Relaxed structures from a DFT study of Sc in place of Al paired with Sc in place of Al at the 180° domain wall on (21-30) in wurtzite AlN

They can include metastable forms and reference structures, such as a clean host or a free molecule. Learned potentials proposed many of the starting structures, and made any amorphous part.

The defect with the wall at one place (Al160N162Sc2), relaxed in r2SCAN+rVV10:
324
Lattice="14.9181 0 0 0 8.2116 0 -0.0002 2.931 27.5021" pbc="T T T"
N 2.646 0.241 0.376
N 7.615 0.24 0.377
N 12.587 0.241 0.378
Al 4.559 0.252 0.382
Al 9.528 0.251 0.382
Al 14.501 0.252 0.382
N 0.157 1.981 0.713
Al 2.072 1.969 0.717
N 5.13 1.983 0.715
Al 7.044 1.97 0.718
N 10.1 1.982 0.716
Al 12.014 1.97 0.718
N 2.641 5.527 1.396
Al 4.561 5.529 1.405
N 7.612 5.526 1.398
Al 9.531 5.529 1.405
N 12.584 5.527 1.397
Al 14.504 5.529 1.402
N 0.171 7.277 1.703
Al 2.057 7.272 1.698
N 5.144 7.278 1.71
Al 7.029 7.272 1.702
N 10.114 7.277 1.71
Al 11.999 7.271 1.7
N 2.655 2.59 2.385
Al 4.544 2.588 2.382
N 7.626 2.59 2.388
Al 9.515 2.587 2.383
N 12.598 2.59 2.386
Al 14.489 2.587 2.378
N 0.169 4.338 2.719
Al 2.06 4.345 2.716
N 5.142 4.34 2.726
Al 7.032 4.345 2.721
N 10.112 4.34 2.727
Al 12.003 4.345 2.718
N 2.652 7.867 3.393
Al 4.547 7.868 3.402
N 7.622 7.866 3.399
Al 9.517 7.868 3.403
N 12.593 7.866 3.394
Al 14.49 7.868 3.391
N 0.164 1.412 3.729
Al 2.062 1.411 3.735
N 5.137 1.414 3.737
Al 7.034 1.412 3.74
N 10.108 1.413 3.738
Al 12.005 1.411 3.736
N 2.652 4.93 4.411
Al 4.547 4.93 4.417
N 7.623 4.93 4.417
Al 9.518 4.929 4.418
N 12.595 4.93 4.412
Al 14.492 4.929 4.407
N 0.165 6.688 4.727
Al 2.064 6.69 4.74
N 5.139 6.689 4.748
Al 12.005 6.689 4.743
Al 7.036 6.69 4.75
N 10.107 6.689 4.75
N 2.652 1.999 5.425
Al 4.549 1.998 5.428
N 7.624 1.999 5.431
Al 9.52 1.999 5.43
N 12.595 1.999 5.426
Al 14.493 1.997 5.418
N 0.165 3.753 5.75
Al 2.062 3.757 5.761
N 5.138 3.757 5.767
Al 7.034 3.758 5.769
N 10.11 3.757 5.769
Al 12.007 3.757 5.763
N 2.656 7.278 6.43
Al 4.551 7.277 6.44
N 7.624 7.277 6.444
Al 9.52 7.277 6.443
N 12.592 7.277 6.434
Al 14.49 7.277 6.41
N 0.164 0.816 6.761
Al 2.063 0.822 6.773
N 5.139 0.824 6.78
Al 7.035 0.825 6.782
N 10.108 0.824 6.782
Al 12.004 0.823 6.775
Al 14.496 4.34 7.438
N 2.652 4.345 7.453
Al 4.549 4.345 7.458
N 7.625 4.344 7.461
Al 9.52 4.344 7.461
N 12.596 4.344 7.455
N 0.167 6.105 7.74
Al 2.065 6.106 7.78
N 5.142 6.103 7.793
Al 7.036 6.103 7.797
N 10.106 6.104 7.799
Al 12.002 6.103 7.787
Al 14.493 1.397 8.45
N 2.654 1.408 8.464
Al 4.55 1.411 8.472
N 7.625 1.412 8.474
Al 9.52 1.41 8.474
N 12.593 1.407 8.468
N 0.166 3.144 8.769
Al 2.065 3.165 8.801
N 5.141 3.17 8.809
Al 7.035 3.17 8.812
N 10.108 3.169 8.814
Al 12.005 3.168 8.805
Al 14.495 6.691 9.418
N 2.671 6.701 9.466
Al 4.562 6.696 9.485
N 7.616 6.691 9.493
Al 9.511 6.692 9.492
N 12.592 6.69 9.481
N 0.164 8.442 9.812
Al 2.069 8.45 9.819
Al 12.001 8.449 9.821
N 5.144 8.455 9.826
Al 7.034 8.454 9.826
N 10.104 8.451 9.833
Al 14.496 3.742 10.446
N 2.671 3.745 10.493
Al 4.561 3.754 10.503
N 7.617 3.755 10.507
Al 9.51 3.757 10.505
N 12.592 3.756 10.498
N 0.222 5.471 10.653
Al 2.092 5.505 10.791
Al 7.032 5.516 10.849
N 10.086 5.514 10.844
Al 11.975 5.511 10.823
N 5.131 5.52 10.851
N 2.674 9.048 11.505
Al 4.559 9.039 11.522
N 7.619 9.04 11.522
Al 9.506 9.041 11.528
N 12.592 9.041 11.515
Al 14.489 9.07 11.496
N 0.173 2.594 11.812
Al 2.068 2.586 11.853
N 5.153 2.581 11.86
Al 7.035 2.584 11.868
N 10.102 2.588 11.868
Al 11.994 2.586 11.858
N 2.619 6.116 12.524
Al 4.529 6.116 12.546
N 7.631 6.099 12.546
N 12.486 6.109 12.533
Sc 14.548 6.134 12.486
Al 9.524 6.108 12.559
Al 11.977 7.872 12.848
Al 2.105 7.9 12.862
N 5.122 7.858 12.862
Al 7.05 7.85 12.852
N 10.063 7.87 12.864
N 0.205 8.03 12.885
Al 14.505 3.141 13.504
N 2.677 3.16 13.527
Al 4.582 3.191 13.534
N 7.605 3.188 13.544
Al 9.52 3.2 13.548
N 12.586 3.178 13.53
N 0.243 4.798 13.831
Al 2.125 4.891 13.878
N 5.117 4.937 13.878
Al 7.036 4.923 13.879
N 10.099 4.928 13.909
Al 12.005 4.906 13.875
N 7.151 8.447 14.635
Al 5.236 8.463 14.645
Al 10.176 8.471 14.644
N 12.084 8.467 14.628
Al 0.292 8.543 14.668
N 2.207 8.462 14.658
Al 2.772 1.982 14.991
N 4.686 1.992 14.984
Al 7.703 1.974 14.981
N 9.615 1.99 14.983
Al 12.681 1.978 14.986
N 14.593 2.027 15.004
N 2.262 5.516 15.649
Sc 0.142 5.508 15.702
Al 5.209 5.525 15.669
N 7.139 5.521 15.66
Al 10.223 5.53 15.682
N 12.198 5.521 15.666
Al 2.78 7.275 15.98
N 4.663 7.286 15.984
Al 7.728 7.264 15.968
N 9.624 7.273 15.982
Al 12.68 7.326 15.979
N 14.547 7.451 16.008
Al 0.266 2.553 16.699
N 2.164 2.583 16.664
Al 5.255 2.587 16.661
N 7.142 2.589 16.661
Al 10.2 2.58 16.656
N 12.084 2.569 16.663
Al 2.769 4.338 17.004
N 4.658 4.335 17.008
Al 7.73 4.349 16.988
N 9.63 4.347 17.001
Al 12.669 4.309 17.048
N 14.533 4.221 17.17
Al 0.269 7.886 17.71
N 2.169 7.86 17.679
Al 5.249 7.866 17.679
N 7.144 7.863 17.669
Al 10.201 7.868 17.686
N 12.091 7.865 17.688
Al 2.758 9.62 18.021
N 4.656 9.623 18.016
Al 7.723 9.622 18.017
N 9.616 9.626 18.019
Al 12.695 9.618 18.029
N 14.591 9.614 18.064
N 2.165 4.925 18.701
Al 5.247 4.928 18.697
N 7.143 4.928 18.689
Al 10.198 4.931 18.708
N 12.086 4.93 18.72
Al 0.266 4.905 18.763
Al 2.754 6.686 19.032
N 4.654 6.688 19.028
Al 7.721 6.691 19.029
N 9.615 6.691 19.034
Al 12.69 6.687 19.034
N 14.593 6.678 19.037
Al 0.265 10.211 19.738
N 2.166 10.209 19.714
Al 5.239 10.207 19.71
N 7.134 10.207 19.709
Al 10.208 10.209 19.712
N 12.104 10.21 19.717
N 4.654 3.756 20.048
Al 7.721 3.755 20.046
N 14.591 3.747 20.107
Al 2.758 3.754 20.054
N 9.615 3.753 20.053
Al 12.695 3.755 20.066
Al 0.264 7.273 20.733
N 2.163 7.274 20.725
Al 5.238 7.275 20.723
N 7.134 7.276 20.722
Al 10.21 7.276 20.726
N 12.108 7.276 20.728
Al 2.752 9.033 21.065
N 4.649 9.034 21.062
Al 7.724 9.034 21.061
N 9.621 9.034 21.064
Al 12.697 9.034 21.068
N 14.594 9.028 21.079
N 2.167 4.343 21.746
Al 5.239 4.342 21.741
N 7.135 4.343 21.738
Al 10.207 4.342 21.744
Al 0.269 4.341 21.773
N 12.102 4.344 21.752
Al 2.753 6.102 22.079
N 4.65 6.101 22.075
Al 7.724 6.102 22.075
N 9.62 6.102 22.077
Al 12.696 6.101 22.081
N 14.595 6.101 22.087
Al 0.265 9.619 22.767
N 2.164 9.621 22.758
Al 5.238 9.62 22.756
N 7.136 9.621 22.754
Al 10.209 9.621 22.758
N 12.107 9.622 22.76
Al 2.756 3.168 23.093
N 4.651 3.169 23.091
Al 7.725 3.169 23.088
N 9.62 3.169 23.093
Al 12.698 3.169 23.097
N 14.594 3.165 23.111
Al 0.266 6.69 23.774
N 2.164 6.687 23.77
Al 5.239 6.688 23.766
N 7.136 6.686 23.767
Al 10.211 6.689 23.767
N 12.108 6.687 23.772
Al 2.755 8.443 24.105
N 4.651 8.445 24.108
Al 7.727 8.444 24.102
N 9.622 8.445 24.108
Al 12.699 8.444 24.106
N 14.595 8.444 24.116
Al 0.27 3.753 24.797
N 2.161 3.76 24.783
Al 5.242 3.754 24.786
N 7.132 3.76 24.779
Al 10.212 3.754 24.788
N 12.102 3.76 24.785
Al 2.758 5.512 25.124
N 4.647 5.51 25.117
Al 7.728 5.512 25.122
N 9.618 5.51 25.118
Al 12.701 5.512 25.125
N 14.591 5.51 25.122
Al 0.272 9.04 25.808
N 2.158 9.034 25.797
Al 5.245 9.039 25.804
N 7.13 9.033 25.795
Al 10.215 9.04 25.805
N 12.101 9.034 25.798
Al 2.743 10.782 26.102
N 4.662 10.784 26.109
Al 7.713 10.782 26.101
N 9.631 10.784 26.11
Al 12.685 10.782 26.103
N 14.605 10.783 26.114
Al 0.257 6.13 26.789
N 2.172 6.118 26.791
Al 5.23 6.13 26.787
N 7.144 6.117 26.79
Al 10.2 6.13 26.788
N 12.114 6.118 26.792
Al 2.745 7.848 27.124
Al 7.715 7.848 27.124
Al 12.687 7.848 27.124
N 4.658 7.859 27.129
N 9.628 7.86 27.13
N 14.601 7.858 27.129

The defect with the wall at one place (Al160N162Sc2), relaxed in r2SCAN+rVV10:
324
Lattice="14.9181 0 0 0 8.2116 0 -0.0002 2.931 27.5021" pbc="T T T"
N 2.646 0.24 0.376
N 7.615 0.24 0.377
N 12.588 0.241 0.378
Al 4.56 0.251 0.382
Al 9.529 0.251 0.382
Al 14.502 0.252 0.382
N 0.158 1.981 0.714
Al 2.073 1.969 0.717
N 5.13 1.982 0.715
Al 7.044 1.97 0.719
N 10.1 1.982 0.716
Al 12.014 1.97 0.718
N 2.642 5.527 1.397
Al 4.561 5.528 1.405
N 7.612 5.526 1.398
Al 9.531 5.528 1.406
N 12.584 5.527 1.397
Al 14.505 5.529 1.403
N 0.172 7.276 1.703
Al 2.058 7.271 1.698
N 5.145 7.277 1.709
Al 7.029 7.271 1.702
N 10.114 7.277 1.71
Al 11.999 7.271 1.7
N 2.656 2.589 2.386
Al 4.545 2.587 2.383
N 7.627 2.589 2.389
Al 9.516 2.587 2.383
N 12.599 2.589 2.386
Al 14.489 2.587 2.379
N 0.169 4.338 2.719
Al 2.06 4.344 2.717
N 5.142 4.339 2.726
Al 7.032 4.345 2.721
N 10.113 4.339 2.727
Al 12.004 4.344 2.718
N 2.652 7.866 3.393
Al 4.547 7.867 3.402
N 7.623 7.866 3.399
Al 9.518 7.867 3.403
N 12.594 7.866 3.394
Al 14.49 7.868 3.391
N 0.164 1.411 3.73
Al 2.062 1.41 3.736
N 5.138 1.413 3.738
Al 7.034 1.411 3.741
N 10.109 1.413 3.739
Al 12.006 1.411 3.737
N 2.652 4.929 4.412
Al 4.548 4.929 4.418
N 7.623 4.929 4.417
Al 9.519 4.929 4.419
N 12.595 4.929 4.412
Al 14.492 4.928 4.407
N 0.166 6.687 4.727
Al 2.064 6.689 4.74
N 5.139 6.689 4.748
Al 7.036 6.69 4.75
N 10.108 6.689 4.749
Al 12.005 6.689 4.742
N 2.652 1.998 5.426
Al 4.549 1.998 5.429
N 7.624 1.999 5.431
Al 9.52 1.998 5.43
N 12.596 1.998 5.427
Al 14.494 1.996 5.419
N 0.166 3.752 5.751
Al 2.063 3.756 5.762
N 5.138 3.756 5.768
Al 7.035 3.757 5.769
N 10.11 3.756 5.769
Al 12.007 3.756 5.763
N 2.656 7.278 6.429
Al 4.551 7.277 6.44
N 7.624 7.277 6.443
Al 9.52 7.277 6.442
N 12.592 7.276 6.433
Al 14.49 7.276 6.409
N 0.165 0.815 6.763
Al 2.064 0.821 6.774
N 5.14 0.824 6.781
Al 7.036 0.824 6.783
N 10.109 0.823 6.782
Al 12.005 0.822 6.776
Al 14.497 4.338 7.439
N 2.652 4.343 7.454
Al 4.55 4.344 7.46
N 7.625 4.344 7.462
Al 9.52 4.343 7.461
N 12.596 4.343 7.455
N 0.168 6.104 7.738
Al 2.066 6.105 7.778
N 5.143 6.102 7.791
Al 7.036 6.103 7.795
N 10.106 6.104 7.796
Al 12.003 6.102 7.785
N 2.654 1.407 8.466
Al 4.55 1.411 8.473
N 7.625 1.412 8.476
Al 9.521 1.41 8.475
N 12.594 1.406 8.469
Al 14.493 1.396 8.452
N 0.167 3.143 8.771
Al 2.065 3.164 8.803
N 5.141 3.17 8.812
Al 7.035 3.17 8.813
N 10.108 3.169 8.815
Al 12.005 3.167 8.805
Al 14.495 6.689 9.414
N 2.672 6.7 9.462
Al 4.561 6.695 9.482
N 7.616 6.692 9.491
Al 9.51 6.692 9.488
N 12.593 6.689 9.477
N 0.165 8.438 9.816
Al 2.07 8.448 9.823
N 10.105 8.449 9.832
Al 12.003 8.447 9.823
N 5.144 8.453 9.828
Al 7.035 8.453 9.83
Al 14.498 3.739 10.45
N 2.671 3.746 10.496
Al 4.562 3.753 10.508
N 7.616 3.758 10.51
Al 9.511 3.756 10.507
N 12.593 3.758 10.499
N 0.224 5.469 10.646
Al 2.093 5.508 10.789
N 5.132 5.523 10.848
Al 7.033 5.521 10.849
N 10.086 5.516 10.839
Al 11.975 5.514 10.82
N 2.667 9.042 11.509
Al 4.559 9.041 11.52
N 7.616 9.035 11.527
Al 9.509 9.043 11.523
N 12.591 9.036 11.515
Al 14.494 9.071 11.498
N 0.167 2.596 11.821
Al 2.067 2.585 11.85
N 5.145 2.584 11.867
Al 7.034 2.583 11.864
N 10.101 2.59 11.87
Al 11.998 2.585 11.852
N 2.614 6.123 12.52
Al 4.53 6.111 12.541
N 7.629 6.105 12.544
N 12.485 6.111 12.527
Sc 14.55 6.133 12.473
Al 9.528 6.103 12.552
Al 2.085 7.911 12.898
N 5.137 7.862 12.883
Al 7.032 7.859 12.889
N 10.084 7.874 12.882
Al 11.967 7.878 12.877
N 0.214 8.037 12.92
Al 14.49 3.127 13.536
N 2.677 3.147 13.553
Al 4.557 3.169 13.568
N 7.623 3.174 13.561
Al 9.505 3.182 13.573
N 12.597 3.165 13.552
N 0.232 4.801 13.817
Al 2.122 4.899 13.867
N 5.111 4.93 13.871
Al 7.036 4.925 13.869
N 10.095 4.924 13.9
Al 12.005 4.912 13.865
N 12.552 8.48 14.544
N 2.666 8.478 14.577
Al 4.575 8.485 14.566
N 7.611 8.461 14.565
Al 9.523 8.481 14.56
Al 14.473 8.556 14.577
N 0.153 2.04 14.933
Al 2.069 1.995 14.906
N 5.145 2.004 14.906
Al 7.054 1.988 14.9
N 10.081 2.005 14.905
Al 11.992 1.998 14.896
N 2.255 5.514 15.642
Sc 0.143 5.512 15.693
Al 5.211 5.529 15.659
N 7.136 5.515 15.652
Al 10.223 5.532 15.672
N 12.189 5.515 15.66
Al 7.712 7.244 15.997
Al 2.764 7.259 16.004
N 4.679 7.273 16
N 9.642 7.262 15.996
Al 12.659 7.303 16.011
N 14.554 7.432 16.041
Al 0.257 2.56 16.737
N 2.178 2.587 16.693
Al 5.239 2.594 16.69
N 7.161 2.593 16.68
Al 10.181 2.589 16.692
N 12.095 2.572 16.685
Al 2.771 4.333 16.997
N 4.657 4.34 17.003
Al 7.732 4.344 16.982
Al 12.671 4.304 17.042
N 9.627 4.352 16.998
N 14.531 4.229 17.167
Al 0.274 7.886 17.713
N 2.167 7.864 17.682
Al 5.252 7.865 17.672
N 7.141 7.865 17.674
Al 10.201 7.867 17.681
N 12.085 7.869 17.695
Al 2.764 9.622 18.017
N 4.655 9.619 18.017
Al 7.724 9.623 18.012
N 9.611 9.62 18.022
Al 12.697 9.621 18.025
N 14.587 9.61 18.071
N 2.167 4.928 18.697
Al 5.247 4.932 18.694
N 7.143 4.931 18.686
Al 10.199 4.936 18.707
N 12.087 4.933 18.717
Al 0.268 4.91 18.762
Al 2.757 6.686 19.035
N 4.656 6.691 19.029
Al 7.722 6.69 19.033
N 9.615 6.694 19.036
Al 12.692 6.687 19.039
N 14.594 6.681 19.043
Al 0.268 10.211 19.743
N 2.168 10.207 19.715
Al 5.241 10.207 19.712
N 7.135 10.206 19.709
Al 10.209 10.208 19.715
N 12.105 10.21 19.718
N 4.655 3.756 20.044
Al 7.721 3.755 20.043
N 9.616 3.754 20.049
N 14.592 3.748 20.105
Al 2.757 3.755 20.05
Al 12.695 3.755 20.063
Al 0.265 7.274 20.736
N 2.164 7.275 20.726
Al 5.239 7.276 20.723
N 7.135 7.276 20.723
Al 10.21 7.277 20.727
N 12.108 7.277 20.73
Al 2.753 9.034 21.066
N 4.65 9.034 21.063
Al 7.724 9.035 21.062
N 9.621 9.034 21.065
Al 12.697 9.035 21.069
N 14.595 9.029 21.082
N 2.168 4.343 21.744
Al 5.239 4.342 21.739
N 7.135 4.343 21.736
Al 10.208 4.342 21.742
Al 0.27 4.342 21.772
N 12.103 4.344 21.75
Al 2.754 6.102 22.079
N 4.651 6.101 22.076
Al 7.724 6.102 22.075
N 9.621 6.101 22.077
Al 12.697 6.101 22.082
N 14.595 6.101 22.089
Al 0.266 9.62 22.77
N 2.165 9.621 22.76
Al 5.239 9.62 22.756
N 7.136 9.621 22.755
Al 10.21 9.621 22.759
N 12.108 9.622 22.761
Al 2.757 3.169 23.092
N 4.652 3.169 23.09
Al 7.725 3.17 23.087
N 9.62 3.169 23.092
Al 12.698 3.169 23.096
N 14.595 3.166 23.111
Al 0.267 6.69 23.775
N 2.165 6.686 23.771
Al 5.24 6.688 23.766
N 7.137 6.686 23.767
Al 10.211 6.688 23.768
N 12.108 6.687 23.772
Al 2.756 8.443 24.105
N 4.652 8.445 24.108
Al 7.728 8.443 24.102
N 9.623 8.445 24.109
Al 12.7 8.444 24.107
N 14.596 8.444 24.117
Al 0.27 3.754 24.797
N 2.161 3.76 24.783
Al 5.243 3.754 24.786
N 7.133 3.76 24.779
Al 10.213 3.754 24.787
N 12.103 3.76 24.785
Al 2.758 5.512 25.125
N 4.648 5.51 25.118
Al 7.729 5.512 25.122
N 9.618 5.51 25.119
Al 12.701 5.512 25.126
N 14.592 5.509 25.123
Al 0.272 9.04 25.809
N 2.159 9.034 25.798
Al 5.246 9.039 25.804
N 7.131 9.033 25.796
Al 10.216 9.04 25.805
N 12.101 9.034 25.798
Al 2.744 10.782 26.102
N 4.663 10.784 26.108
Al 7.713 10.782 26.1
N 9.632 10.784 26.109
Al 12.685 10.782 26.103
N 14.605 10.783 26.113
Al 0.258 6.13 26.79
N 2.173 6.118 26.791
Al 5.231 6.129 26.788
N 7.145 6.117 26.791
Al 10.201 6.13 26.788
N 12.115 6.118 26.792
Al 2.745 7.848 27.124
Al 7.715 7.848 27.124
Al 12.687 7.848 27.124
N 4.659 7.859 27.129
N 9.629 7.859 27.13
N 14.601 7.858 27.13

The defect with the wall at one place (Al160N162Sc2), relaxed in r2SCAN+rVV10:
324
Lattice="14.9181 0 0 0 8.2116 0 -0.0002 2.931 27.5021" pbc="T T T"
N 2.647 0.24 0.376
N 7.616 0.24 0.375
N 12.587 0.241 0.377
Al 4.56 0.252 0.382
Al 9.529 0.251 0.381
Al 14.501 0.252 0.382
N 0.158 1.981 0.714
Al 2.072 1.969 0.718
N 5.131 1.982 0.715
Al 7.045 1.97 0.718
N 10.1 1.982 0.715
Al 12.014 1.97 0.718
N 2.642 5.527 1.396
Al 4.561 5.529 1.405
N 7.612 5.526 1.397
Al 9.532 5.528 1.404
N 12.584 5.527 1.396
Al 14.504 5.529 1.402
N 0.172 7.276 1.704
Al 2.058 7.271 1.698
N 5.145 7.277 1.709
Al 7.03 7.271 1.701
N 10.114 7.277 1.709
Al 11.999 7.271 1.7
N 2.656 2.59 2.386
Al 4.545 2.587 2.382
N 7.627 2.589 2.388
Al 9.516 2.587 2.383
N 12.598 2.589 2.386
Al 14.489 2.587 2.379
N 0.169 4.338 2.719
Al 2.06 4.344 2.717
N 5.142 4.34 2.725
Al 7.032 4.345 2.72
N 10.113 4.339 2.726
Al 12.003 4.344 2.718
N 2.652 7.867 3.392
Al 4.547 7.868 3.401
N 7.623 7.866 3.398
Al 9.518 7.868 3.402
N 12.594 7.866 3.394
Al 14.49 7.868 3.391
N 0.164 1.412 3.73
Al 2.062 1.411 3.735
N 5.138 1.413 3.737
Al 7.034 1.411 3.74
N 10.109 1.413 3.738
Al 12.005 1.411 3.737
N 2.652 4.93 4.411
Al 4.548 4.93 4.416
N 7.623 4.929 4.415
Al 9.519 4.929 4.418
N 12.595 4.929 4.412
Al 14.492 4.928 4.407
N 0.165 6.688 4.728
Al 2.064 6.69 4.74
N 5.139 6.689 4.747
Al 7.036 6.69 4.749
N 10.108 6.689 4.749
Al 12.005 6.689 4.744
N 2.652 1.999 5.425
Al 4.549 1.998 5.428
N 7.624 1.999 5.43
Al 9.52 1.998 5.43
N 12.595 1.998 5.428
Al 14.493 1.997 5.42
N 0.165 3.753 5.751
Al 2.062 3.757 5.761
N 5.138 3.757 5.766
Al 7.035 3.758 5.768
N 10.11 3.757 5.768
Al 12.007 3.757 5.764
N 2.656 7.279 6.429
Al 4.551 7.278 6.439
N 7.624 7.278 6.442
Al 9.52 7.277 6.441
N 12.592 7.276 6.435
Al 14.49 7.277 6.41
N 0.164 0.816 6.764
Al 2.063 0.822 6.773
N 5.139 0.824 6.78
Al 7.036 0.825 6.782
N 10.108 0.824 6.782
Al 12.005 0.822 6.778
Al 14.496 4.34 7.439
N 2.652 4.345 7.453
Al 4.549 4.345 7.457
N 7.625 4.345 7.46
Al 9.52 4.343 7.459
N 12.596 4.343 7.456
N 0.167 6.105 7.74
Al 2.065 6.107 7.778
N 5.142 6.103 7.79
Al 7.036 6.104 7.794
N 10.106 6.104 7.796
Al 12.003 6.102 7.789
N 2.653 1.41 8.464
Al 4.55 1.412 8.471
N 7.625 1.412 8.475
Al 9.521 1.41 8.475
N 12.593 1.406 8.472
Al 14.492 1.397 8.453
N 0.166 3.145 8.77
Al 2.064 3.166 8.8
N 5.141 3.171 8.808
Al 7.035 3.171 8.81
N 10.107 3.169 8.813
Al 12.004 3.167 8.806
Al 14.493 6.691 9.417
N 2.672 6.703 9.462
Al 4.561 6.698 9.48
N 7.615 6.693 9.49
Al 9.51 6.692 9.487
N 12.592 6.688 9.483
N 0.164 8.441 9.818
N 10.104 8.449 9.834
Al 12.003 8.447 9.829
Al 2.069 8.451 9.82
N 5.144 8.456 9.826
Al 7.036 8.454 9.829
Al 14.495 3.74 10.448
N 2.671 3.75 10.492
Al 4.561 3.755 10.502
N 7.616 3.758 10.505
Al 9.51 3.755 10.504
N 12.592 3.758 10.499
N 0.223 5.471 10.65
Al 2.093 5.511 10.789
N 5.133 5.522 10.845
Al 7.035 5.52 10.849
N 10.081 5.515 10.836
Al 11.971 5.512 10.831
N 2.669 9.049 11.506
Al 4.561 9.044 11.518
N 7.617 9.038 11.527
Al 9.512 9.04 11.528
N 12.59 9.035 11.525
Al 14.494 9.07 11.504
N 0.167 2.599 11.819
Al 2.067 2.591 11.846
N 5.147 2.59 11.861
Al 7.035 2.587 11.861
N 10.099 2.59 11.864
Al 11.996 2.588 11.857
N 2.623 6.124 12.516
Al 4.54 6.117 12.531
N 7.617 6.101 12.546
Al 9.524 6.103 12.545
N 12.471 6.099 12.542
Sc 14.541 6.125 12.477
Al 2.089 7.913 12.885
N 5.134 7.869 12.882
Al 7.033 7.861 12.88
N 10.079 7.876 12.891
Al 11.97 7.873 12.885
N 0.215 8.031 12.918
Al 14.488 3.129 13.533
N 2.685 3.155 13.546
Al 4.564 3.163 13.56
N 7.612 3.178 13.56
Al 9.503 3.169 13.566
N 12.591 3.166 13.554
N 0.266 4.799 13.831
Al 2.112 4.906 13.87
N 5.113 4.94 13.902
Al 7.021 4.935 13.909
N 10.084 4.919 13.907
Al 11.973 4.915 13.92
N 7.612 8.447 14.585
N 12.593 8.447 14.581
N 2.687 8.478 14.582
Al 4.562 8.47 14.587
Al 9.499 8.456 14.595
Al 14.484 8.528 14.607
N 0.147 2.04 14.92
Al 2.068 2.008 14.892
N 5.138 2 14.9
Al 7.049 1.992 14.893
N 10.081 1.992 14.897
Al 12.003 1.986 14.892
N 2.573 5.543 15.593
N 7.605 5.53 15.583
Al 9.529 5.543 15.583
N 12.539 5.502 15.607
Sc 14.659 5.52 15.632
Al 4.531 5.551 15.58
Al 2.106 7.334 15.933
N 5.11 7.277 15.925
Al 7.034 7.26 15.918
N 10.09 7.28 15.921
Al 12.009 7.255 15.919
N 0.211 7.453 15.958
Al 0.255 2.554 16.725
N 2.171 2.579 16.687
Al 5.229 2.604 16.678
N 7.143 2.589 16.676
Al 10.19 2.591 16.681
N 12.1 2.562 16.679
Al 2.729 4.314 17.037
N 4.639 4.338 17.01
Al 7.715 4.318 17.017
N 9.626 4.328 17.018
Al 12.663 4.289 17.05
N 14.561 4.219 17.179
N 2.211 7.876 17.731
Al 5.218 7.877 17.709
N 7.137 7.87 17.695
Al 10.195 7.871 17.705
N 12.114 7.861 17.7
Al 0.288 7.894 17.754
Al 2.771 9.627 18.025
N 4.653 9.633 18.015
Al 7.724 9.616 18.004
N 9.609 9.62 18.014
Al 12.701 9.604 18.014
N 14.586 9.607 18.065
N 2.161 4.932 18.712
Al 5.24 4.933 18.686
N 7.129 4.933 18.688
Al 10.207 4.932 18.692
N 12.092 4.93 18.714
Al 0.268 4.909 18.764
Al 2.765 6.686 19.047
N 4.653 6.684 19.037
Al 7.721 6.691 19.022
N 9.611 6.686 19.03
Al 12.7 6.685 19.027
N 14.598 6.677 19.045
Al 0.265 10.215 19.741
N 2.165 10.214 19.719
Al 5.245 10.213 19.713
N 7.138 10.209 19.705
Al 10.21 10.21 19.709
N 12.106 10.206 19.71
N 4.653 3.76 20.045
Al 7.723 3.756 20.043
N 9.618 3.756 20.046
N 14.591 3.748 20.108
Al 2.758 3.755 20.062
Al 12.694 3.751 20.061
Al 0.267 7.272 20.742
N 2.165 7.274 20.736
Al 5.244 7.275 20.729
N 7.137 7.275 20.721
Al 10.212 7.273 20.723
N 12.11 7.272 20.724
Al 2.753 9.035 21.067
N 4.651 9.035 21.06
Al 7.726 9.034 21.057
N 9.623 9.033 21.059
Al 12.696 9.032 21.063
N 14.595 9.028 21.078
Al 5.241 4.343 21.739
N 7.136 4.344 21.735
Al 10.209 4.341 21.738
N 12.103 4.341 21.748
Al 0.269 4.341 21.774
N 2.167 4.345 21.751
Al 2.755 6.102 22.086
N 4.652 6.101 22.078
Al 7.726 6.102 22.073
N 9.622 6.101 22.075
Al 12.696 6.099 22.079
N 14.594 6.1 22.09
Al 0.265 9.619 22.768
N 2.165 9.622 22.761
Al 5.24 9.62 22.755
N 7.137 9.621 22.752
Al 10.21 9.62 22.754
N 12.109 9.62 22.757
Al 2.757 3.168 23.095
N 4.653 3.169 23.09
Al 7.727 3.169 23.085
N 9.621 3.168 23.09
Al 12.698 3.167 23.094
N 14.594 3.164 23.112
Al 0.267 6.689 23.777
N 2.165 6.687 23.775
Al 5.242 6.688 23.768
N 7.138 6.686 23.766
Al 10.212 6.688 23.765
N 12.108 6.686 23.771
Al 2.756 8.444 24.106
N 4.652 8.445 24.107
Al 7.728 8.443 24.1
N 9.624 8.445 24.106
Al 12.699 8.443 24.104
N 14.596 8.444 24.116
Al 0.27 3.753 24.798
N 2.161 3.759 24.785
Al 5.243 3.754 24.785
N 7.133 3.759 24.777
Al 10.213 3.753 24.785
N 12.103 3.759 24.784
Al 2.759 5.512 25.127
N 4.648 5.51 25.118
Al 7.73 5.512 25.121
N 9.619 5.51 25.117
Al 12.701 5.511 25.125
N 14.591 5.508 25.124
Al 0.272 9.039 25.809
N 2.159 9.034 25.798
Al 5.246 9.039 25.803
N 7.131 9.033 25.794
Al 10.216 9.039 25.803
N 12.101 9.033 25.797
Al 2.744 10.781 26.103
N 4.663 10.784 26.108
Al 7.714 10.782 26.099
N 9.633 10.784 26.108
Al 12.685 10.781 26.102
N 14.605 10.782 26.114
Al 0.258 6.13 26.79
N 2.172 6.118 26.793
Al 5.231 6.129 26.788
N 7.146 6.117 26.789
Al 10.201 6.129 26.787
N 12.115 6.117 26.791
Al 2.745 7.848 27.124
Al 7.716 7.848 27.122
Al 12.687 7.847 27.123
N 4.659 7.859 27.128
N 9.629 7.859 27.128
N 14.601 7.858 27.13
